Relaxed surfaces of LuIn2 (Cmmm)

Miller indices refer to the conventional cell with roughly a = 4.5 Å, b = 14.0 Å, c = 4.6 Å. A slab's termination, or an adsorbate's site, needn't be the most stable one. Unless it was free, the lattice is the bulk crystal's, which may come from another functional.

A (010) slab with In4 beyond the crystal's formula (8 In and 2 Lu atoms), relaxed in r2SCAN+rVV10:
10
Lattice="4.5415 0 0 0 4.4901 0 0 0 24.812" pbc="T T F"
In 0 0 7.732
In 2.271 2.245 7.712
In 2.271 0 10.049
Lu 0 2.245 10.178
In 0 0 12.406
In 2.271 2.245 12.406
Lu 0 2.245 14.634
In 2.271 0 14.763
In 0 0 17.08
In 2.271 2.245 17.1

A (010) slab with In2 beyond the crystal's formula (10 In and 4 Lu atoms), relaxed in r2SCAN+rVV10:
14
Lattice="4.5415 0 0 0 4.4901 0 0 0 29.1527" pbc="T T F"
In 0 0 7.514
In 2.271 2.245 7.554
Lu 0 2.245 9.782
In 2.271 0 10.032
In 2.271 2.245 12.126
Lu 0 0 12.408
In 2.271 0 14.576
In 0 2.245 14.576
Lu 0 0 16.745
In 2.271 2.245 17.027
In 2.271 0 19.121
Lu 0 2.245 19.37
In 0 0 21.639
In 2.271 2.245 21.599

A (010) slab (8 In and 4 Lu atoms), relaxed in r2SCAN+rVV10:
12
Lattice="4.5415 0 0 0 4.4901 0 0 0 27.0846" pbc="T T F"
In 2.271 0 7.625
Lu 0 2.245 7.842
In 0 0 9.992
In 2.271 2.245 10.039
Lu 0 2.245 12.228
In 2.271 0 12.522
In 2.271 2.245 14.563
Lu 0 0 14.857
In 2.271 0 17.046
In 0 2.245 17.093
Lu 0 0 19.243
In 2.271 2.245 19.46

A (010) slab with Lu beyond the crystal's formula (6 In and 4 Lu atoms), relaxed in r2SCAN+rVV10:
10
Lattice="4.5415 0 0 0 4.4901 0 0 0 24.812" pbc="T T F"
Lu 0 0 7.654
In 2.271 2.245 7.845
In 2.271 0 9.942
Lu 0 2.245 10.239
In 0 0 12.406
In 2.271 2.245 12.406
Lu 0 2.245 14.573
In 2.271 0 14.87
In 2.271 2.245 16.967
Lu 0 0 17.158

A (010) slab with In2 beyond the crystal's formula (14 In and 6 Lu atoms), relaxed in r2SCAN+rVV10:
20
Lattice="4.4901 0 0 0 9.083 0 0 0 24.812" pbc="T T F"
Lu 0 4.542 7.575
In 0 0 7.847
In 2.245 2.241 7.786
In 2.245 6.842 7.786
In 0 2.304 9.998
In 0 6.779 9.998
Lu 2.245 0 10.228
Lu 2.245 4.542 10.177
In 0 0 12.406
In 2.245 2.272 12.406
In 0 4.542 12.406
In 2.245 6.811 12.406
Lu 2.245 0 14.584
Lu 2.245 4.542 14.635
In 0 2.304 14.814
In 0 6.779 14.814
In 0 0 16.965
In 2.245 2.241 17.026
In 2.245 6.842 17.026
Lu 0 4.542 17.237

A (010) slab with In2 beyond the crystal's formula (18 In and 8 Lu atoms), relaxed in r2SCAN+rVV10:
26
Lattice="4.5415 0 0 0 8.9801 0 0 0 29.1527" pbc="T T F"
In 0 0 7.414
In 2.271 1.876 7.644
In 2.271 7.104 7.644
Lu 0 2.257 9.791
Lu 0 6.723 9.791
In 2.271 4.49 9.949
In 2.271 0 10.176
In 2.271 2.273 12.136
In 2.271 6.707 12.136
Lu 0 4.49 12.355
Lu 0 0 12.465
In 2.271 0 14.591
In 0 2.245 14.576
In 2.271 4.49 14.562
In 0 6.735 14.576
Lu 0 4.49 16.687
Lu 0 0 16.798
In 2.271 2.217 17.016
In 2.271 6.763 17.016
In 2.271 4.49 18.976
In 2.271 0 19.203
Lu 0 2.233 19.362
Lu 0 6.748 19.362
In 2.271 2.614 21.509
In 2.271 6.366 21.509
In 0 4.49 21.738

A (010) slab with Lu2 beyond the crystal's formula (8 In and 6 Lu atoms), relaxed in r2SCAN+rVV10:
14
Lattice="4.5415 0 0 0 4.4901 0 0 0 29.1527" pbc="T T F"
Lu 0 0 7.451
In 2.271 2.245 7.627
In 2.271 0 9.865
Lu 0 2.245 9.889
In 2.271 2.245 12.149
Lu 0 0 12.391
In 2.271 0 14.576
In 0 2.245 14.576
Lu 0 0 16.762
In 2.271 2.245 17.004
In 2.271 0 19.288
Lu 0 2.245 19.264
In 2.271 2.245 21.526
Lu 0 0 21.702

A (010) slab with Lu beyond the crystal's formula (18 In and 10 Lu atoms), relaxed in r2SCAN+rVV10:
28
Lattice="6.3864 0 0 -0.0728 6.386 0 0 0 29.1527" pbc="T T F"
Lu 3.157 3.193 7.437
In 0 0 7.466
In 3.193 0 7.578
In -0.036 3.193 7.578
Lu 1.515 1.533 9.832
Lu 4.798 4.853 9.832
In 4.718 1.65 9.966
In 1.596 4.736 9.966
In 3.193 0 12.137
In -0.036 3.193 12.137
Lu 0 0 12.409
Lu 3.157 3.193 12.398
In 1.578 1.596 14.576
In 4.772 1.596 14.576
In 1.542 4.789 14.576
In 4.735 4.789 14.576
Lu 3.157 3.193 16.744
Lu 0 0 16.755
In 3.193 0 17.016
In -0.036 3.193 17.016
In 4.825 1.543 19.187
In 1.488 4.843 19.187
Lu 1.641 1.66 19.321
Lu 4.672 4.726 19.321
In 3.193 0 21.574
In -0.036 3.193 21.574
Lu 0 0 21.716
In 3.157 3.193 21.686

A (010) slab (16 In and 8 Lu atoms), relaxed in r2SCAN+rVV10:
24
Lattice="4.5415 0 0 0 8.9801 0 0 0 29.1527" pbc="T T F"
In 2.271 6.91 7.696
In 0 0.046 7.753
Lu 0 2.352 9.747
Lu 0 6.611 9.843
In 2.271 4.487 10.011
In 2.271 0.01 10.069
In 2.271 2.246 12.126
In 2.271 6.725 12.122
Lu 0 0.011 12.41
Lu 0 4.477 12.415
In 0 2.245 14.576
In 2.271 4.497 14.588
In 0 6.735 14.576
In 2.271 8.973 14.565
Lu 0 0.013 16.738
Lu 0 4.479 16.743
In 2.271 2.244 17.026
In 2.271 6.745 17.031
In 2.271 0.004 19.141
In 2.271 4.48 19.084
Lu 0 6.859 19.309
Lu 0 2.138 19.406
In 0 4.444 21.399
In 2.271 6.56 21.457
